Relaxed structures: amorphous Al48Zr35La17 oxynitride with 39% N

A learned potential made each cell by melting and quenching, and DFT then relaxed it at 0 K.

A cell of the glass, with its volume free (Al20La7N23O36Zr15), relaxed in r2SCAN+rVV10:
101
Lattice="11.1739 0 0 0 11.1739 0 0 0 11.1739" pbc="T T T"
Zr 7.721 7.823 0.026
O 1.211 0.03 0.13
Zr 8.114 0.579 0.106
Zr 1.751 4.397 0.066
O 8.647 9.846 0.056
Al 10.766 10.24 0.312
O 3.131 7.34 0.484
Al 0.522 1.62 0.572
O 6.941 5.928 0.678
Zr 4.94 6.19 0.745
N 0.452 5.756 0.752
Al 5.307 9.78 0.935
N 10.104 0.736 1.091
Al 3.525 2.543 1.119
O 3.773 4.368 1.122
N 0.176 8.677 1.116
O 3.534 10.218 1.18
N 1.681 2.686 1.579
Zr 2.22 8.467 1.846
O 8.507 7.596 1.933
O 7.433 0.926 2.181
Zr 10.448 7.116 2.362
O 4.568 2.096 2.457
O 9.582 5.227 2.713
Zr 7.563 5.633 2.691
N 5.799 9.601 2.675
N 5.03 6.397 2.873
O 1.293 6.975 2.883
Al 6.257 2.071 3.11
La 0.373 3.99 3.172
La 9.704 0.631 3.445
N 6.533 3.874 3.38
Al 4.965 8.158 3.483
Al 6.946 10.694 3.501
Zr 4.354 4.574 3.555
N 3.213 8.768 3.624
La 3.844 11.156 3.653
N 2.274 4.559 4.186
N 6.132 0.855 4.513
N 7.642 6.489 4.526
O 10.454 7.352 4.515
N 0.154 10.585 4.483
N 8.281 9.955 4.577
O 10.3 2.566 4.954
La 2.014 7.249 4.963
Al 7.474 8.279 5.076
O 5.624 8.327 5.159
Al 9.205 6.497 5.542
O 3.237 0.624 5.684
N 4.558 4.655 5.695
Zr 10.351 9.259 5.683
La 6.836 4.355 5.78
Al 2.755 4.264 5.899
La 0.932 1.142 6.02
Al 9.701 3.249 6.544
N 9.299 5.034 6.599
N 8.65 7.979 6.556
La 6.951 0.362 6.701
Al 4.849 8.521 6.724
N 0.718 8.156 6.826
O 2.415 2.914 6.936
O 2.279 5.653 6.93
O 3.406 9.488 7.027
O 8.063 2.497 7.089
Al 3.613 0.075 7.295
O 10.822 10.653 7.261
O 6.132 9.351 7.505
O 10.878 2.559 7.676
O 4.48 7.148 7.714
Al 1.204 6.662 7.864
Al 7.676 8.621 7.952
O 2.063 0.414 8.115
O 4.986 0.757 8.147
O 6.061 4.109 8.168
Zr 4.276 5.106 8.16
Zr 1.445 9.483 8.26
O 8.31 10.213 8.332
Zr 9.1 5.831 8.666
Al 9.873 10.755 8.745
Al 7.414 3.141 8.76
O 11.108 5.957 8.811
Zr 2.133 2.475 8.923
O 7.517 7.294 9.08
N 1.942 7.669 9.232
Al 10.209 2.72 9.329
N 8.88 3.984 9.398
N 2.809 4.276 9.403
O 9.501 1.074 9.61
Zr 4.024 7.987 9.659
O 10.959 9.704 9.701
O 3.295 9.92 9.684
Al 5.289 1.049 9.904
O 6.87 1.879 9.866
O 4.697 6.006 9.909
N 0.58 2.79 10.296
O 9.487 7.038 10.482
N 3.642 1.592 10.641
Zr 0.279 7.269 10.585
Al 2.904 11.078 10.935
O 6.002 11.076 11.103
N 5.597 8.238 11.164

A cell of the glass, with its volume free (Al20La7N23O36Zr15), relaxed in r2SCAN+rVV10:
101
Lattice="10.9922 0 0 0 10.9922 0 0 0 10.9922" pbc="T T T"
N 4.245 2.14 0.108
Al 2.424 5.561 0.051
La 9.167 10.005 0.163
O 0.505 10.691 0.159
O 7.663 8.077 0.306
N 10.364 7.861 0.466
O 1.368 4.295 0.698
O 3.968 4.913 0.714
N 2.196 7.26 0.683
N 9.518 2.501 0.8
O 5.082 7.442 0.761
N 6.27 0.19 0.955
Al 10.589 4.105 0.958
N 3.258 10.596 0.958
Zr 7.797 3.581 1.282
Al 4.545 0.845 1.402
Zr 3.501 8.638 1.435
N 9.036 5.285 1.542
Al 1.519 10.671 1.568
Al 0.708 7.69 1.71
O 5.961 4.163 2.269
Zr 4.963 5.992 2.339
La 2.571 3.294 2.423
O 1.521 9.132 2.422
O 8.693 10.305 2.444
Al 7.096 0.109 2.634
O 1.383 1.073 2.649
O 7.439 2.008 2.693
O 10.982 3.772 2.772
La 8.783 7.793 2.99
N 4.584 1.604 3.142
N 0.088 6.91 3.231
O 4.071 7.896 3.322
La 9.903 1.578 3.389
Al 5.992 2.784 3.407
O 3.443 5.248 3.444
N 6.555 6.79 3.502
Al 10.479 5.243 3.603
N 6.083 10.058 4.013
Al 5.613 8.263 4.172
Al 4.64 0.264 4.434
Al 1.786 0.768 4.363
O 8.962 5.42 4.599
O 8.051 0.695 4.709
La 2.12 6.915 4.677
O 3.025 10.578 4.734
O 1.841 2.46 4.957
N 6.475 3.53 5.044
N 0.249 0.238 5.08
O 0.513 5.032 5.129
Zr 6.91 5.73 5.331
N 8.833 8.875 5.425
Al 7.451 10.138 5.367
N 9.647 2.673 5.648
Al 10.312 9.923 5.824
O 4.895 1.268 5.899
Al 1.62 3.908 5.898
O 5.929 7.758 5.859
Zr 7.746 1.997 6.245
Zr 4.824 3.319 6.33
N 3.151 4.57 6.446
Zr 9.724 4.587 6.429
O 0.462 8.765 6.596
Zr 2.357 9.772 6.802
Zr 0.178 1.541 6.861
O 5.604 5.21 6.918
N 3.151 7.609 6.86
O 4.453 9.874 6.869
N 7.085 10.913 7.029
N 8.097 5.861 7.07
Zr 9.279 7.63 7.143
O 9.78 0.084 7.188
Al 4.903 8.237 7.221
Al 5.341 0.302 7.337
O 2.066 0.806 7.292
O 0.57 3.704 7.371
O 6.133 2.611 7.714
O 10.725 6.217 7.717
O 8.558 3.334 7.918
Zr 3.623 5.85 7.942
Al 8.438 10.471 8.161
Zr 6.887 4.596 8.518
N 9.027 8.801 8.715
Al 0.482 4.934 8.756
O 5.347 7.718 8.841
O 2.246 9.674 8.81
O 4.782 0.474 8.964
O 0.053 1.696 8.995
O 4.827 4.579 9.18
N 2.04 5.71 9.263
La 0.914 8.035 9.446
O 8.204 0.665 9.52
La 2.403 0.811 9.747
Zr 9.449 2.559 9.741
N 10.16 4.622 10.027
O 7.129 5.988 9.987
Zr 6.171 1.213 10.21
Al 6.235 7.49 10.376
N 6.871 3.278 10.457
Al 4.933 3.766 10.737
Zr 9.043 6.416 10.843

A cell of the glass, with its volume free (Al20La7N23O36Zr15), relaxed in r2SCAN+rVV10:
101
Lattice="10.9529 0 0 0 10.9529 0 0 0 10.9529" pbc="T T T"
O 9.426 0.912 0.002
O 2.447 3.69 0.091
Al 3.058 7.451 0.128
Zr 8.421 4.112 0.233
O 10.443 3.666 0.299
O 6.34 4.861 0.265
O 1.408 6.875 0.456
Zr 6.308 9.866 0.524
O 9.763 8.124 0.582
N 1.26 10.325 0.828
Al 6.676 6.44 1.127
O 7.267 0.361 1.611
N 8.454 5.875 1.564
Zr 3.309 10.402 1.621
Al 8.874 1.044 1.709
O 3.369 8.14 1.72
O 0.605 1.957 1.939
N 8.573 2.879 1.973
La 5.834 2.325 2.103
O 0.941 4.59 2.077
Al 10.465 3.422 2.197
Al 9.471 7.353 2.169
Al 0.592 0.176 2.327
N 4.167 4.272 2.3
O 3.451 1.382 2.37
Zr 2.448 3.247 2.409
N 5.203 9.836 2.67
N 5.949 6.854 2.783
Al 4.653 8.119 2.936
N 9.864 0.203 3.072
Al 8.255 4.703 3.113
O 8.395 8.529 3.084
O 10.671 7.04 3.505
N 1.819 10.593 3.668
N 6.677 3.988 3.755
N 9.894 4.145 3.894
Zr 5.053 5.173 3.883
Al 7.259 7.461 3.975
Al 8.937 9.914 4.084
O 5.466 1.397 4.231
Al 5.874 10.614 4.215
O 1.808 2.867 4.338
O 8.293 6.099 4.302
La 1.553 8.217 4.373
O 3.941 7.72 4.536
Zr 3.426 0.813 4.846
Al 10.005 5.904 4.815
O 7.552 10.804 4.805
La 7.885 2.427 4.998
Al 0.298 3.563 4.981
Zr 0.261 0.349 5.064
N 10.173 9.598 5.478
O 4.095 5.148 5.626
N 6.745 8.107 5.582
N 4.648 10.236 5.647
N 10.59 2.117 5.916
O 0.445 5.109 5.911
Al 4.96 8.385 5.919
N 1.9 0.336 6.335
O 3.653 2.375 6.343
O 9.513 6.763 6.456
O 1.49 8.063 6.704
O 6.597 2.91 6.811
Al 7.789 7.338 6.864
O 8.945 3.95 7.187
Zr 1.876 2.079 7.345
Al 4.998 2.595 7.447
La 3.204 5.961 7.408
Zr 10.573 8.743 7.389
La 6.89 10.461 7.351
Al 9.761 2.387 7.497
N 4.636 8.024 7.736
Zr 10.483 5.437 7.943
O 8.716 1.075 8.011
O 8.416 8.66 7.977
La 2.971 9.843 7.999
O 5.263 1.008 8.274
Zr 7.177 4.324 8.312
N 6.991 6.399 8.259
O 0.168 2.737 8.521
N 4.899 4.09 8.566
O 1.353 5.145 8.837
O 0.328 9.994 8.845
N 2.664 1.268 8.986
N 10.559 7.328 8.973
Al 5.581 7.268 9.179
N 9.011 5.232 9.502
Al 8.196 1.112 9.72
Al 4.347 1.06 9.804
O 7.591 2.795 9.803
Zr 8.612 7.248 9.765
O 7.162 10.659 9.797
O 2.472 8.541 9.867
O 4.185 6.415 10.189
La 0.739 1.462 10.447
Zr 4.453 4.246 10.536
Zr 0.539 8.757 10.504
N 6.593 7.813 10.77
O 4.89 2.335 10.871
Zr 0.957 5.006 10.909
N 4.463 10.507 10.872

A cell of the glass, with its volume free (Al21La8N23O37Zr14), relaxed in r2SCAN+rVV10:
103
Lattice="11.1174 0 0 0 11.1174 0 0 0 11.1174" pbc="T T T"
La 8.93 5.603 0.187
La 4.507 5.454 0.304
O 5.058 3.148 0.556
O 6.707 6.159 0.693
Zr 1.163 6.295 0.841
Al 9.767 8.665 0.758
N 7.866 9.312 0.781
N 5.081 9.523 0.781
Al 1.626 0.673 0.961
N 10.924 0.983 0.978
Zr 6.56 11.021 1.009
N 0.169 4.38 1.357
O 2.423 2.26 1.499
Zr 6.497 7.919 1.586
N 7.127 1.928 1.735
N 2.753 5.367 1.965
O 9.064 7.298 1.95
Al 1.837 3.816 2.117
O 2.183 10.592 2.117
Al 5.381 2.422 2.191
O 1.431 7.782 2.186
O 10.444 9.456 2.233
O 8.638 4.498 2.485
O 4.567 7.61 2.482
Zr 4.066 9.85 2.641
N 4.865 0.663 2.664
Al 10.227 0.485 2.808
Al 8.116 2.825 2.973
Al 10.508 3.845 3.014
Al 1.051 9.461 3.008
O 9.782 2.226 3.096
Al 8.923 9.051 3.322
O 5.348 3.654 3.426
O 8.604 10.812 3.374
Zr 2.907 6.81 3.491
N 7.237 8.052 3.568
O 1.138 3.392 3.722
Zr 8.717 6.292 3.696
O 2.567 8.995 3.992
N 0.447 11.013 4.028
La 2.429 1.329 4.154
O 9.756 7.939 4.545
O 5.077 9.73 4.53
La 6.623 0.535 4.647
N 10.186 4.875 4.559
N 7.647 2.808 4.826
O 2.93 5.026 4.783
Al 5.87 8.165 4.797
Al 6.207 4.055 4.9
O 1.253 6.871 4.928
O 7.503 5.417 5.104
O 4.442 7.099 5.115
Al 8.781 4.103 5.503
Zr 1.011 4.831 5.488
Al 11.005 7.637 5.775
Al 0.5 10.762 5.861
O 4.949 1.636 6.092
Al 3.937 5.665 6.084
N 2.305 0.252 6.317
La 2.947 8.812 6.395
N 5.348 4.609 6.459
O 6.461 8.291 6.462
O 10.859 1.014 6.673
N 0.476 9.098 6.656
O 7.474 11.042 6.764
O 10.821 6.299 7.006
Al 3.95 0.541 7.054
N 1.42 3.561 7.093
O 9.184 3.94 7.186
N 2.945 6.279 7.502
Al 6.544 9.75 7.459
La 8.874 1.561 7.729
Zr 5.046 3.045 7.731
O 4.851 10.274 7.717
Zr 1.328 1.681 7.94
La 6.657 6.518 7.972
Al 9.93 5.234 8.115
N 3.571 1.625 8.436
O 6.748 2.842 8.724
Zr 2.061 4.759 8.764
O 8.657 6.115 8.948
O 7.17 9.043 8.916
La 0.411 8.328 8.976
N 2.777 8.893 8.992
Al 3.401 7.196 9.071
N 10.76 1.477 9.294
O 4.057 4.089 9.289
O 11.035 4.754 9.42
O 5.066 6.93 9.534
O 1.778 2.999 9.965
Zr 4.062 10.152 9.984
Al 8.18 9.787 10.096
N 10.022 9.642 10.243
N 2.316 6.281 10.284
N 8.122 0.551 10.355
Zr 3.63 2.093 10.469
Al 10.082 0.318 10.58
O 5.461 0.806 10.562
N 2.662 0.269 10.655
Zr 7.177 2.336 10.686
Zr 10.977 2.962 10.731
O 8.918 3.347 10.667
O 10.655 7.263 11.114

A cell of the glass, with its volume free (Al20La7N23O36Zr15), relaxed in r2SCAN+rVV10:
101
Lattice="10.9684 0 0 0 10.9684 0 0 0 10.9684" pbc="T T T"
N 4.362 7.072 0.018
Zr 8.834 7.187 0.023
Al 4.51 2.914 0.223
O 8.18 3.016 0.517
N 7.299 8.538 0.579
La 4.104 10.533 0.585
O 8.852 0.024 0.653
Zr 1.816 2.229 0.669
N 10.073 5.523 0.67
Al 3.321 5.607 0.847
N 3.112 3.797 0.938
N 7.107 5.888 0.932
Zr 0.107 9.843 1.153
Al 5.819 7.542 1.26
N 1.823 8.59 1.438
Zr 7.282 1.283 1.565
O 5.248 1.91 1.597
Zr 9.84 3.484 1.705
Zr 0.595 6.655 1.827
N 9.9 7.984 2.015
N 2.661 0.941 2.125
O 4.693 8.843 2.134
O 0.481 2.484 2.367
Zr 8.178 9.079 2.54
N 3.129 6.291 2.57
Al 3.172 8.139 2.776
O 8.712 2.121 2.895
Zr 7.85 5.966 2.851
N 7.114 10.837 2.945
N 10.682 10.64 3.045
Al 4.091 1.757 3.064
Al 1.047 0.971 3.151
N 6.868 7.698 3.157
O 9.514 4.72 3.252
Al 3.548 4.991 3.802
O 0.479 6.574 3.834
O 4.307 3.344 3.91
O 6.867 4.964 4.209
Zr 8.737 0.461 4.343
O 1.969 4.426 4.332
N 4.503 0.659 4.527
La 0.04 8.667 4.536
N 2.991 8.858 4.553
La 5.706 9.563 4.594
N 8.778 9.413 4.815
N 1.59 1.137 4.865
O 4.383 6.001 5.146
O 7.185 1.652 5.205
La 8.683 3.539 5.192
Al 0.626 5.412 5.185
Al 2.965 10.806 5.159
Al 1.937 2.934 5.277
Al 6.095 5.58 5.694
Al 3.264 7.349 5.68
O 9.819 1.304 5.824
Zr 5.313 2.36 5.77
O 0.425 3.711 5.945
O 9.85 5.802 5.93
O 1.741 6.495 6.162
O 3.177 2.804 6.504
Zr 0.521 0.565 6.717
N 6.489 4.05 6.682
O 6.697 6.917 6.676
O 6.323 10.009 6.896
N 2.561 10.711 7.019
La 8.207 8.755 7.126
O 3.764 7.876 7.294
N 5.122 1.656 7.648
Al 0.095 3.463 7.647
O 9.265 3.561 7.591
Zr 9.441 5.806 7.902
O 10.697 7.52 7.856
O 10.568 10.212 7.957
Zr 3.188 1.522 8.129
Al 7.472 3.401 8.092
Al 3.219 9.355 8.11
N 0.861 1.904 8.153
Zr 1.872 6.46 8.255
Zr 6.198 0.23 8.519
O 3.422 5.351 8.494
N 0.297 5.011 8.604
O 7.614 1.808 8.771
La 5.449 6.145 8.844
Al 0.171 8.848 8.921
O 8.374 7.198 9.033
O 8.051 10.183 9.016
O 4.337 10.294 9.125
O 7.788 4.767 9.212
N 1.977 8.504 9.22
La 9.765 1.158 9.57
O 3.478 1.718 10.267
O 5.647 3.859 10.329
Al 0.382 4.918 10.43
O 10.248 8.766 10.441
Al 7.681 10.029 10.689
O 6.323 0.214 10.811
O 0.096 3.191 10.844
Al 2.556 7.762 10.817
O 0.713 0.406 10.943
Al 7.23 4.373 10.853
N 1.698 6.119 10.897

A cell of the glass, with its volume free (Al21La7N24O36Zr15), relaxed in r2SCAN+rVV10:
103
Lattice="10.9554 0 0 0 10.9554 0 0 0 10.9554" pbc="T T T"
La 9.861 2.247 0.055
N 2.662 0.134 0.258
O 5.746 0.139 0.298
N 7.708 4.298 0.332
O 9.373 10.777 0.333
Zr 10.86 5.833 0.375
Al 6.062 5.349 0.627
Al 7.75 7.451 0.861
O 2.963 3.234 1.028
O 7.534 9.173 1.004
Zr 6.505 2.302 1.201
O 3.278 8.248 1.313
N 9.215 6.553 1.385
O 6.368 6.773 1.779
Zr 2.539 1.246 1.859
Al 8.785 4.657 1.879
O 0.375 1.273 1.979
N 5.766 4.187 2.039
N 10.829 4.265 1.96
La 5.383 9.428 1.958
O 8.517 2.678 2.189
O 1.026 6.686 2.181
Al 4.067 3.757 2.412
O 6.842 0.747 2.603
O 4.471 1.917 2.606
Zr 1.949 8.432 2.798
La 9.112 10.497 2.809
Al 0.166 2.744 2.984
Al 1.338 5.148 3.04
O 0.055 9.134 3.1
Al 6.411 5.577 3.171
O 2.765 10.503 3.277
N 3.156 4.997 3.388
O 1.888 2.592 3.585
N 8.124 4.948 3.677
Al 8.494 3.116 3.921
La 9.817 6.963 3.869
O 8.032 8.614 3.93
Zr 5.715 1.378 4.299
N 3.091 7.99 4.443
N 5.465 10.078 4.441
N 10.171 2.613 4.548
Al 3.917 6.314 4.538
N 5.746 6.585 4.564
O 5.175 3.587 4.683
N 0.612 5.233 4.749
Al 3.696 9.759 4.706
La 1.208 0.574 5.062
N 7.439 2.176 5.103
Zr 3.165 3.501 5.127
Zr 6.576 8.467 5.333
O 4.022 1.576 5.573
N 10.046 10.835 5.578
Al 0.132 3.724 5.811
La 6.749 4.822 6.064
Zr 9.019 1.505 6.24
N 3.327 5.404 6.16
Al 1.536 5.955 6.158
O 9.696 7.699 6.223
N 2.924 10.254 6.306
N 1.61 2.656 6.372
Al 9.506 9.442 6.6
O 7.759 9.78 6.557
O 1.467 7.578 6.867
Al 3.82 0.721 7.102
O 7.006 6.967 7.085
O 10.027 3.085 7.174
O 5.349 9.102 7.222
Zr 3.196 8.461 7.29
N 0.439 5.255 7.469
O 5.431 3.99 7.831
Al 6.795 10.622 7.788
O 7.868 1.169 7.879
Al 4.018 5.101 7.874
Zr 10.611 7.257 8.022
N 5.335 0.752 8.189
O 10.333 9.291 8.217
Zr 1.416 2.483 8.403
Al 9.939 4.414 8.396
O 8.058 4.118 8.476
N 4.279 6.848 8.493
O 2.807 1.054 8.553
Zr 6.126 7.836 8.655
Zr 6.47 2.456 8.823
N 2.859 4.122 8.969
Al 1.382 5.173 9.102
O 2.744 9.18 9.107
O 7.242 9.681 9.233
O 0.109 1.178 9.263
N 9.579 6.14 9.375
N 0.153 3.953 9.846
Al 8.048 5.31 9.818
Zr 4.174 10.738 9.913
N 1.347 6.799 10.016
La 0.571 10.154 10.077
O 6.942 6.654 10.29
O 4.932 8.777 10.321
O 5.21 2.814 10.443
Zr 3.39 7.339 10.402
O 7.587 1.553 10.478
Al 3.759 3.842 10.53
Al 7.599 10.585 10.741
O 4.38 5.494 10.95
